Relaxed structures from a DFT study of atomic F adsorbed on fluorinated monoclinic HfO2(001), with 7.6 bridging F per nm²

They can include metastable forms and reference structures, such as a clean host or a free molecule. Learned potentials proposed many of the starting structures, and made any amorphous part.

A slab (F17Hf32O56, net moment 1 μB), relaxed in r2SCAN+rVV10 with the first 28 atoms held:
105
Lattice="10.179 0 0 0 10.3684 0 0 0 27" pbc="T T F"
F 4.031 1.17 5
F 9.121 1.17 5
F 4.032 6.354 5
F 9.121 6.354 5
O 4.256 3.743 5.235
O 9.346 3.743 5.235
O 4.256 8.927 5.235
O 9.346 8.927 5.235
F 1.398 0.967 5.609
F 6.487 0.967 5.609
F 1.398 6.151 5.609
F 6.488 6.151 5.609
Hf 3.034 4.912 6.149
Hf 8.123 4.912 6.149
Hf 3.034 10.096 6.149
Hf 8.123 10.096 6.149
Hf 0.001 2.387 6.374
Hf 5.09 2.387 6.374
Hf 0.001 7.572 6.374
Hf 5.09 7.572 6.374
O 1.676 3.53 6.748
O 6.765 3.53 6.748
O 1.676 8.714 6.748
O 6.765 8.714 6.748
O 3.606 1.24 7.465
O 8.695 1.24 7.466
O 3.606 6.424 7.466
O 8.695 6.424 7.465
O 4.034 3.889 7.774
O 9.131 3.889 7.771
O 4.039 9.071 7.765
O 9.126 9.073 7.766
O 0.851 1.6 8.261
O 5.945 1.597 8.26
O 0.857 6.779 8.266
O 5.94 6.78 8.264
Hf 2.452 2.782 8.669
Hf 7.551 2.773 8.663
Hf 2.465 7.958 8.667
Hf 7.548 7.955 8.657
Hf 4.709 0.226 9.108
Hf 9.79 0.229 9.108
Hf 4.705 5.409 9.117
Hf 9.814 5.403 9.121
O 6.36 4.218 9.442
O 1.264 9.401 9.44
O 6.355 9.398 9.444
O 1.279 4.218 9.477
O 3.133 1.327 10.05
O 8.225 1.323 10.053
O 3.134 6.506 10.084
O 8.236 6.508 10.054
O 8.711 3.844 10.343
O 3.614 9.023 10.327
O 8.695 9.029 10.335
O 3.62 3.853 10.359
O 5.473 0.945 10.948
O 0.401 0.962 10.937
O 5.489 6.129 10.949
O 0.4 6.134 10.969
Hf 7.139 4.929 11.283
Hf 2.074 4.952 11.343
Hf 7.123 10.122 11.284
Hf 2.066 10.153 11.251
Hf 4.29 2.415 11.744
Hf 9.395 2.4 11.736
Hf 4.287 7.559 11.748
Hf 9.345 7.57 11.706
O 5.939 3.527 12.105
O 0.843 3.552 12.135
O 5.894 8.745 12.127
O 0.785 8.777 12.103
O 2.714 1.291 12.634
O 7.808 1.271 12.631
O 7.792 6.453 12.633
O 2.678 6.497 12.726
O 8.26 3.925 12.918
O 3.14 9.148 12.876
O 8.236 9.099 12.92
O 3.197 3.938 12.965
O 5.076 1.618 13.65
O 5.047 6.835 13.622
O 10.138 6.849 13.637
O 10.153 1.655 13.657
Hf 1.596 8.038 13.896
Hf 6.771 2.744 14.001
Hf 1.693 2.753 14.012
Hf 6.746 7.937 14.027
Hf 3.736 0.239 14.247
Hf 8.796 0.259 14.25
Hf 8.806 5.43 14.259
Hf 3.783 5.47 14.473
F 5.383 4.134 14.704
F 0.293 4.219 14.738
F 0.304 9.445 14.754
F 5.377 9.384 14.775
O 2.477 1.344 15.171
O 7.573 1.404 15.182
O 2.058 6.481 15.208
O 7.581 6.592 15.171
F 2.786 8.982 15.319
F 2.702 3.929 15.419
F 7.832 3.968 15.377
F 7.842 9.155 15.384
F 4.33 6.14 16.181

A slab (F17Hf32O56, net moment 1 μB), relaxed in r2SCAN+rVV10 with the first 28 atoms held:
105
Lattice="10.179 0 0 0 10.3684 0 0 0 27" pbc="T T F"
F 4.031 1.17 5
F 9.121 1.17 5
F 4.032 6.354 5
F 9.121 6.354 5
O 4.256 3.743 5.235
O 9.346 3.743 5.235
O 4.256 8.927 5.235
O 9.346 8.927 5.235
F 1.398 0.967 5.609
F 6.487 0.967 5.609
F 1.398 6.151 5.609
F 6.488 6.151 5.609
Hf 3.034 4.912 6.149
Hf 8.123 4.912 6.149
Hf 3.034 10.096 6.149
Hf 8.123 10.096 6.149
Hf 0.001 2.387 6.374
Hf 5.09 2.387 6.374
Hf 0.001 7.572 6.374
Hf 5.09 7.572 6.374
O 1.676 3.53 6.748
O 6.765 3.53 6.748
O 1.676 8.714 6.748
O 6.765 8.714 6.748
O 3.606 1.24 7.465
O 8.695 1.24 7.466
O 3.606 6.424 7.466
O 8.695 6.424 7.465
O 4.039 3.889 7.779
O 9.124 3.877 7.767
O 4.03 9.071 7.775
O 9.129 9.072 7.766
O 0.874 6.755 8.214
O 0.867 1.581 8.257
O 5.942 1.595 8.259
O 5.948 6.774 8.26
Hf 2.464 2.772 8.671
Hf 7.541 2.778 8.671
Hf 2.454 7.95 8.665
Hf 7.542 7.966 8.656
Hf 4.698 0.229 9.114
Hf 9.8 0.231 9.115
Hf 4.722 5.41 9.133
Hf 9.804 5.41 9.085
O 1.262 4.199 9.457
O 6.361 4.21 9.486
O 1.239 9.355 9.494
O 6.346 9.398 9.452
O 3.139 1.323 10.064
O 8.238 1.339 10.054
O 3.153 6.52 10.077
O 8.234 6.511 10.052
O 8.692 9.046 10.32
O 3.609 3.856 10.365
O 8.717 3.872 10.36
O 3.607 9.041 10.352
O 0.462 6.213 10.818
O 5.507 0.976 10.932
O 0.399 0.955 10.953
O 5.498 6.152 10.962
Hf 2.039 4.961 11.284
Hf 7.16 4.96 11.337
Hf 2.037 10.108 11.319
Hf 7.139 10.135 11.279
Hf 4.306 2.386 11.745
Hf 9.394 2.427 11.739
Hf 9.358 7.559 11.664
Hf 4.278 7.599 11.751
O 0.846 3.579 12.138
O 5.891 8.775 12.127
O 5.902 3.6 12.17
O 0.784 8.751 12.229
O 2.721 1.265 12.643
O 7.806 1.302 12.631
O 2.73 6.425 12.72
O 7.827 6.511 12.662
O 3.204 3.894 12.943
O 3.144 9.09 12.934
O 8.257 9.121 12.903
O 8.285 3.955 12.961
O 0.124 6.535 13.266
O 0.004 1.636 13.626
O 5.111 6.795 13.62
O 5.095 1.622 13.65
Hf 1.653 2.777 14.033
Hf 6.806 2.779 14.015
Hf 6.765 7.97 14.002
Hf 1.494 7.904 14.059
Hf 8.804 0.279 14.234
Hf 3.848 5.364 14.193
Hf 3.708 0.245 14.259
Hf 8.885 5.524 14.434
F 0.28 9.485 14.727
F 0.212 4.037 14.845
F 5.366 4.157 14.819
F 5.331 9.362 14.782
O 2.553 1.492 15.195
O 7.619 1.451 15.191
O 7.481 6.614 15.19
F 2.858 6.736 15.262
O 0.17 6.841 15.313
F 7.801 4.023 15.416
F 2.641 4.187 15.369
F 2.641 9.166 15.373
F 7.82 9.194 15.366
